Relaxed structures: Fm-3m Ca(110) on Pnma Ca3SiO(100)

3 cells of Ca(110) on 1 of Ca3SiO(100), with [1-1-2] along [001]; the film is strained by −2.2% and −2.6% in the plane and +1.2% along its normal. The learned potential PET-MAD placed the film on the substrate, for up to three pairs of terminations. DFT then relaxed up to 6 Å on each side of the interface, with the rest of the substrate held and the rest of the film rigid, and the same atoms of each slab alone.

The interface (60 Ca, 14 O and 14 Si atoms), relaxed in r2SCAN+rVV10:
88
Lattice="6.652 0 0 0 9.3745 0 0 0 48" pbc="T T F"
Ca 0.983 4.698 7.148
Ca 5.628 0.009 7.164
Ca 3.203 2.325 8.317
O 2.995 4.676 8.312
Ca 3.449 6.996 8.32
O 3.622 9.363 8.33
Si 0.02 2.321 8.575
Si 6.605 7.003 8.573
Ca 1.603 9.251 9.834
Ca 5.02 4.564 9.892
Ca 4.888 0.121 10.223
Ca 1.727 4.808 10.185
Ca 0.203 2.337 11.709
Si 3.336 2.372 11.716
O 6.641 4.684 11.726
Ca 6.446 7.028 11.71
Si 3.318 7.051 11.69
O 0.016 9.372 11.723
Ca 1.707 4.842 13.299
Ca 1.707 9.219 13.299
Ca 5.033 0.155 13.388
Ca 5.033 4.532 13.388
O 3.326 0 15.001
Ca 3.108 2.344 14.999
Si 6.649 2.344 15.018
O 3.326 4.687 15.001
Si 0.003 7.031 14.985
Ca 3.544 7.031 15.004
Ca 1.619 4.842 16.615
Ca 1.619 9.219 16.615
Ca 4.945 0.155 16.704
Ca 4.945 4.532 16.704
O 0 0 18.317
Ca 0.218 2.344 18.315
Si 3.329 2.344 18.334
O 0 4.687 18.317
Si 3.323 7.031 18.301
Ca 6.434 7.031 18.32
Ca 1.707 4.842 19.931
Ca 1.707 9.219 19.931
Ca 5.033 0.155 20.02
Ca 5.033 4.532 20.02
O 3.326 0 21.634
Ca 3.108 2.344 21.631
Si 6.649 2.344 21.65
O 3.326 4.687 21.634
Si 0.003 7.031 21.617
Ca 3.544 7.031 21.636
Ca 1.619 4.842 23.247
Ca 1.619 9.219 23.247
Ca 4.945 0.155 23.336
Ca 4.945 4.532 23.336
Ca 6.484 7.04 24.838
Si 3.319 2.338 24.888
O 6.625 4.728 24.947
Si 3.323 7.015 24.922
O 0.011 9.344 24.949
Ca 0.145 2.35 24.991
Ca 4.862 4.791 26.494
Ca 1.813 9.157 26.452
Ca 1.549 4.888 26.762
Ca 5.129 9.32 26.808
Ca 3.255 2.353 27.857
Si 0.014 2.368 28.048
O 3.277 0.055 28.329
O 3.368 4.652 28.336
Si 6.64 7.045 28.275
Ca 3.369 7.046 28.684
Ca 1.319 0.236 29.573
Ca 5.317 4.437 29.594
Ca 4.594 0.665 30.449
Ca 2.04 4.081 30.432
Ca 6.635 7.047 31.353
Ca 3.313 7.054 32.913
Ca 1.248 0.907 33.1
Ca 5.388 3.837 33.119
Ca 4.488 0.745 35.001
Ca 2.149 3.989 35.005
Ca 6.646 7.057 35.094
Ca 1.103 0.805 37.006
Ca 5.537 3.93 37.006
Ca 3.32 7.055 37.006
Ca 4.428 0.811 38.952
Ca 2.211 3.936 38.952
Ca 6.645 7.061 38.952
Ca 1.105 0.812 40.897
Ca 5.54 3.937 40.897
Ca 3.322 7.062 40.897

The slab of Pnma Ca3SiO(100) alone (42 Ca, 14 O and 14 Si atoms), relaxed in r2SCAN+rVV10:
70
Lattice="6.652 0 0 0 9.3745 0 0 0 35.84" pbc="T T F"
Ca 5.628 0.009 6.766
Ca 0.983 4.698 6.751
Ca 3.203 2.325 7.92
O 2.995 4.676 7.915
Ca 3.449 6.996 7.923
O 3.622 9.363 7.933
Si 0.02 2.321 8.178
Si 6.605 7.003 8.176
Ca 1.603 9.251 9.437
Ca 5.02 4.564 9.495
Ca 4.888 0.121 9.826
Ca 1.727 4.808 9.788
Ca 0.203 2.337 11.311
Si 3.336 2.372 11.319
O 6.641 4.684 11.329
Ca 6.446 7.028 11.313
Si 3.318 7.051 11.293
O 0.016 9.372 11.326
Ca 1.707 4.842 12.902
Ca 1.707 9.219 12.902
Ca 5.033 0.155 12.991
Ca 5.033 4.532 12.991
O 3.326 0 14.604
Ca 3.108 2.344 14.601
Si 6.649 2.344 14.621
O 3.326 4.687 14.604
Si 0.003 7.031 14.588
Ca 3.544 7.031 14.607
Ca 1.619 4.842 16.218
Ca 1.619 9.219 16.218
Ca 4.945 0.155 16.307
Ca 4.945 4.532 16.307
O 0 0 17.92
Ca 0.218 2.344 17.917
Si 3.329 2.344 17.937
O 0 4.687 17.92
Si 3.323 7.031 17.904
Ca 6.434 7.031 17.923
Ca 1.707 4.842 19.534
Ca 1.707 9.219 19.534
Ca 5.033 0.155 19.623
Ca 5.033 4.532 19.623
O 3.326 0 21.236
Ca 3.108 2.344 21.233
O 3.326 4.687 21.236
Si 0.003 7.031 21.22
Ca 3.544 7.031 21.239
Si 6.649 2.344 21.253
Ca 1.619 4.842 22.85
Ca 1.619 9.219 22.85
Ca 4.945 0.155 22.939
Ca 4.945 4.532 22.939
O 6.632 0.002 24.526
Ca 0.17 2.347 24.533
O 0.011 4.691 24.524
Si 3.318 7.013 24.548
Ca 6.487 7.038 24.538
Si 3.329 2.338 24.568
Ca 1.77 9.299 26.029
Ca 4.916 4.61 26.067
Ca 5.04 0.083 26.403
Ca 1.639 4.767 26.352
Si 0.033 2.361 27.686
Si 6.641 7.041 27.683
O 3.026 0.007 27.911
Ca 3.254 2.366 27.922
O 3.645 4.696 27.925
Ca 3.395 7.042 27.919
Ca 5.656 4.683 29.105
Ca 1.022 9.368 29.09

The strained slab of Fm-3m Ca(110) alone (18 Ca atoms), relaxed in r2SCAN+rVV10:
18
Lattice="6.652 0 0 0 9.3745 0 0 0 23.04" pbc="T T F"
Ca 4.433 0.816 6.644
Ca 2.209 3.934 6.644
Ca 6.633 7.053 6.642
Ca 1.099 0.811 8.575
Ca 5.534 3.936 8.579
Ca 3.31 7.06 8.574
Ca 4.432 0.806 10.508
Ca 2.215 3.93 10.508
Ca 6.646 7.055 10.507
Ca 1.109 0.802 12.507
Ca 5.544 3.926 12.507
Ca 3.327 7.051 12.507
Ca 4.434 0.808 14.453
Ca 2.217 3.933 14.453
Ca 0 7.058 14.453
Ca 1.111 0.809 16.398
Ca 5.546 3.934 16.398
Ca 3.329 7.059 16.398

The interface (60 Ca, 14 O and 14 Si atoms), relaxed in r2SCAN+rVV10:
88
Lattice="6.652 0 0 0 9.3745 0 0 0 48" pbc="T T F"
Ca 1.133 4.714 7.153
Ca 1.132 9.354 7.152
O 3.124 4.708 8.343
Ca 3.561 7.03 8.256
O 3.124 9.35 8.342
Ca 3.322 2.344 8.365
Si 0.129 2.345 8.559
Si 0.075 7.033 8.596
Ca 5.101 0.086 9.862
Ca 5.102 4.599 9.862
Ca 1.805 4.823 10.204
Ca 1.804 9.234 10.203
Ca 0.161 2.344 11.693
Si 3.381 2.345 11.7
O 0.014 4.689 11.723
Si 3.365 7.034 11.73
Ca 6.421 7.03 11.728
O 0.014 9.372 11.723
Ca 1.707 4.842 13.303
Ca 1.707 9.219 13.303
Ca 5.033 0.155 13.392
Ca 5.033 4.532 13.392
O 3.326 0 15.006
Ca 3.108 2.344 15.003
Si 6.649 2.344 15.022
O 3.326 4.687 15.006
Si 0.003 7.031 14.989
Ca 3.544 7.031 15.009
Ca 1.619 4.842 16.619
Ca 1.619 9.219 16.619
Ca 4.945 0.155 16.708
Ca 4.945 4.532 16.708
O 0 0 18.322
Ca 0.218 2.344 18.319
Si 3.329 2.344 18.338
O 0 4.687 18.322
Si 3.323 7.031 18.305
Ca 6.434 7.031 18.325
Ca 1.707 4.842 19.935
Ca 1.707 9.219 19.935
Ca 5.033 0.155 20.024
Ca 5.033 4.532 20.024
O 3.326 0 21.638
Ca 3.108 2.344 21.635
O 3.326 4.687 21.638
Si 0.003 7.031 21.621
Ca 3.544 7.031 21.641
Si 6.649 2.344 21.654
Ca 4.945 0.155 23.34
Ca 4.945 4.532 23.34
Ca 1.619 4.842 23.251
Ca 1.619 9.219 23.251
Ca 6.479 7.022 24.844
Si 3.322 2.349 24.894
Si 3.326 7.051 24.928
Ca 0.152 2.338 24.993
O 0.013 4.718 24.955
O 6.628 9.334 24.951
Ca 1.818 4.908 26.456
Ca 4.869 9.282 26.498
Ca 5.136 4.729 26.815
Ca 1.555 9.165 26.759
Ca 3.233 2.331 27.862
Si 0.023 2.325 28.058
O 3.37 0.032 28.338
O 3.282 4.628 28.335
Si 6.646 7.026 28.28
Ca 3.395 7.013 28.677
Ca 5.32 0.267 29.598
Ca 1.324 4.473 29.581
Ca 2.035 0.55 30.42
Ca 4.59 3.986 30.442
Ca 6.564 7.001 31.36
Ca 3.215 6.853 32.909
Ca 5.222 0.724 33.131
Ca 1.094 3.639 33.072
Ca 1.961 0.518 34.979
Ca 4.307 3.765 35.014
Ca 6.492 6.808 35.089
Ca 5.353 0.56 37.001
Ca 0.918 3.685 37.001
Ca 3.136 6.81 37.001
Ca 2.026 0.554 38.947
Ca 4.244 3.679 38.947
Ca 6.461 6.803 38.947
Ca 5.355 0.553 40.892
Ca 0.92 3.678 40.892
Ca 3.138 6.803 40.892

The slab of Pnma Ca3SiO(100) alone (42 Ca, 14 O and 14 Si atoms), relaxed in r2SCAN+rVV10:
70
Lattice="6.652 0 0 0 9.3745 0 0 0 35.84" pbc="T T F"
Ca 1.133 4.714 6.752
Ca 1.132 9.354 6.751
O 3.124 4.708 7.941
Ca 3.561 7.03 7.855
O 3.124 9.35 7.941
Ca 3.322 2.344 7.964
Si 0.129 2.345 8.158
Si 0.075 7.033 8.195
Ca 5.101 0.086 9.461
Ca 5.102 4.599 9.461
Ca 1.805 4.823 9.803
Ca 1.804 9.234 9.802
Ca 0.161 2.344 11.292
Si 3.381 2.345 11.299
O 0.014 4.689 11.322
Si 3.365 7.034 11.329
Ca 6.421 7.03 11.327
O 0.014 9.372 11.322
Ca 1.707 4.842 12.902
Ca 1.707 9.219 12.902
Ca 5.033 0.155 12.991
Ca 5.033 4.532 12.991
O 3.326 0 14.605
Ca 3.108 2.344 14.602
Si 6.649 2.344 14.621
O 3.326 4.687 14.605
Si 0.003 7.031 14.588
Ca 3.544 7.031 14.607
Ca 1.619 4.842 16.218
Ca 1.619 9.219 16.218
Ca 4.945 0.155 16.307
Ca 4.945 4.532 16.307
O 0 0 17.921
Ca 0.218 2.344 17.918
Si 3.329 2.344 17.937
O 0 4.687 17.921
Si 3.323 7.031 17.904
Ca 6.434 7.031 17.924
Ca 1.707 4.842 19.534
Ca 1.707 9.219 19.534
Ca 5.033 0.155 19.623
Ca 5.033 4.532 19.623
O 3.326 0 21.237
Ca 3.108 2.344 21.234
O 3.326 4.687 21.237
Si 0.003 7.031 21.22
Ca 3.544 7.031 21.24
Si 6.649 2.344 21.253
Ca 4.945 0.155 22.939
Ca 4.945 4.532 22.939
Ca 1.619 4.842 22.85
Ca 1.619 9.219 22.85
O 6.639 0.003 24.532
Ca 0.195 2.344 24.519
Si 3.278 2.345 24.54
O 6.639 4.685 24.532
Si 3.265 7.03 24.566
Ca 6.52 7.031 24.552
Ca 4.841 0.096 26.055
Ca 4.842 4.592 26.055
Ca 1.559 4.747 26.382
Ca 1.558 9.316 26.382
Si 6.567 2.344 27.683
Si 6.533 7.031 27.694
O 3.531 0.014 27.904
O 3.532 4.674 27.904
Ca 3.288 7.032 27.887
Ca 3.136 2.344 27.961
Ca 5.524 0.014 29.103
Ca 5.525 4.675 29.104

The interface (60 Ca, 14 O and 14 Si atoms), relaxed in r2SCAN+rVV10:
88
Lattice="6.652 0 0 0 9.3745 0 0 0 48" pbc="T T F"
Ca 5.477 0.033 7.156
Ca 5.481 4.658 7.157
Ca 3.089 2.345 8.284
O 3.501 0.025 8.363
O 3.502 4.664 8.362
Ca 3.345 7.03 8.398
Si 6.503 7.036 8.543
Si 6.562 2.344 8.598
Ca 1.514 4.781 9.812
Ca 1.516 9.281 9.811
Ca 4.82 0.141 10.241
Ca 4.82 4.543 10.241
O 6.646 0.004 11.717
Ca 0.231 2.344 11.719
O 6.646 4.683 11.717
Si 3.283 7.032 11.682
Ca 6.483 7.031 11.691
Si 3.294 2.345 11.756
Ca 1.707 4.842 13.297
Ca 1.707 9.219 13.297
Ca 5.033 0.155 13.386
Ca 5.033 4.532 13.386
O 3.326 0 15
Ca 3.108 2.344 14.997
Si 6.649 2.344 15.016
O 3.326 4.687 15
Si 0.003 7.031 14.983
Ca 3.544 7.031 15.002
Ca 1.619 4.842 16.613
Ca 1.619 9.219 16.613
Ca 4.945 0.155 16.702
Ca 4.945 4.532 16.702
O 0 0 18.316
Ca 0.218 2.344 18.313
Si 3.329 2.344 18.332
O 0 4.687 18.316
Si 3.323 7.031 18.299
Ca 6.434 7.031 18.319
Ca 1.707 4.842 19.929
Ca 1.707 9.219 19.929
Ca 5.033 0.155 20.018
Ca 5.033 4.532 20.018
O 3.326 0 21.632
Ca 3.108 2.344 21.629
Si 6.649 2.344 21.648
O 3.326 4.687 21.632
Si 0.003 7.031 21.615
Ca 3.544 7.031 21.635
Ca 1.619 4.842 23.245
Ca 1.619 9.219 23.245
Ca 4.945 0.155 23.334
Ca 4.945 4.532 23.334
Ca 0.18 2.349 24.835
O 0.016 0.036 24.947
Si 3.324 2.334 24.946
O 6.631 4.656 24.946
Si 3.313 7.018 24.873
Ca 6.504 7.035 24.991
Ca 1.822 0.077 26.447
Ca 4.878 4.453 26.496
Ca 5.136 0.207 26.8
Ca 1.558 4.642 26.761
Ca 3.42 7.038 27.851
Si 6.645 7.038 28.045
Si 0.03 2.369 28.279
O 3.385 4.741 28.332
O 3.294 9.333 28.327
Ca 3.268 2.353 28.669
Ca 5.334 4.914 29.592
Ca 1.34 9.117 29.57
Ca 2.055 5.349 30.415
Ca 4.613 8.772 30.445
Ca 0.047 2.35 31.352
Ca 3.374 2.397 32.907
Ca 5.456 5.613 33.102
Ca 1.317 8.54 33.108
Ca 2.22 5.462 35
Ca 4.56 8.708 34.992
Ca 0.056 2.401 35.088
Ca 3.386 2.398 37
Ca 5.603 5.522 37
Ca 1.169 8.647 37
Ca 0.059 2.391 38.946
Ca 2.277 5.516 38.946
Ca 4.494 8.641 38.946
Ca 3.388 2.39 40.891
Ca 5.605 5.515 40.891
Ca 1.171 8.64 40.891

The slab of Pnma Ca3SiO(100) alone (42 Ca, 14 O and 14 Si atoms), relaxed in r2SCAN+rVV10:
70
Lattice="6.652 0 0 0 9.3745 0 0 0 35.84" pbc="T T F"
Ca 5.477 0.033 6.762
Ca 5.481 4.658 6.763
Ca 3.089 2.345 7.889
O 3.501 0.025 7.968
O 3.502 4.664 7.968
Ca 3.345 7.03 8.003
Si 6.503 7.036 8.148
Si 6.562 2.344 8.204
Ca 1.514 4.781 9.418
Ca 1.516 9.281 9.417
Ca 4.82 0.141 9.847
Ca 4.82 4.543 9.846
O 6.646 0.004 11.323
Ca 0.231 2.344 11.325
O 6.646 4.683 11.322
Si 3.283 7.032 11.288
Ca 6.483 7.031 11.296
Si 3.294 2.345 11.362
Ca 1.707 4.842 12.903
Ca 1.707 9.219 12.903
Ca 5.033 0.155 12.992
Ca 5.033 4.532 12.992
O 3.326 0 14.605
Ca 3.108 2.344 14.602
Si 6.649 2.344 14.622
O 3.326 4.687 14.605
Si 0.003 7.031 14.589
Ca 3.544 7.031 14.608
Ca 1.619 4.842 16.219
Ca 1.619 9.219 16.219
Ca 4.945 0.155 16.308
Ca 4.945 4.532 16.308
O 0 0 17.921
Ca 0.218 2.344 17.918
Si 3.329 2.344 17.938
O 0 4.687 17.921
Si 3.323 7.031 17.905
Ca 6.434 7.031 17.924
Ca 1.707 4.842 19.535
Ca 1.707 9.219 19.535
Ca 5.033 0.155 19.624
Ca 5.033 4.532 19.624
O 3.326 0 21.237
Ca 3.108 2.344 21.234
O 3.326 4.687 21.237
Si 0.003 7.031 21.221
Ca 3.544 7.031 21.24
Si 6.649 2.344 21.254
Ca 4.945 0.155 22.94
Ca 4.945 4.532 22.94
Ca 1.619 4.842 22.851
Ca 1.619 9.219 22.851
Ca 0.139 2.344 24.546
O 0.002 4.691 24.534
Si 3.366 7.031 24.509
Ca 6.458 7.031 24.524
O 0.002 9.371 24.534
Si 3.378 2.344 24.576
Ca 1.837 4.785 26.011
Ca 1.837 9.278 26.01
Ca 5.126 0.065 26.422
Ca 5.126 4.624 26.423
Si 0.139 2.344 27.695
Si 0.104 7.031 27.677
Ca 3.349 2.344 27.856
O 3.136 4.704 27.881
Ca 3.514 7.032 27.929
O 3.136 9.359 27.881
Ca 1.157 4.704 29.088
Ca 1.157 9.36 29.088
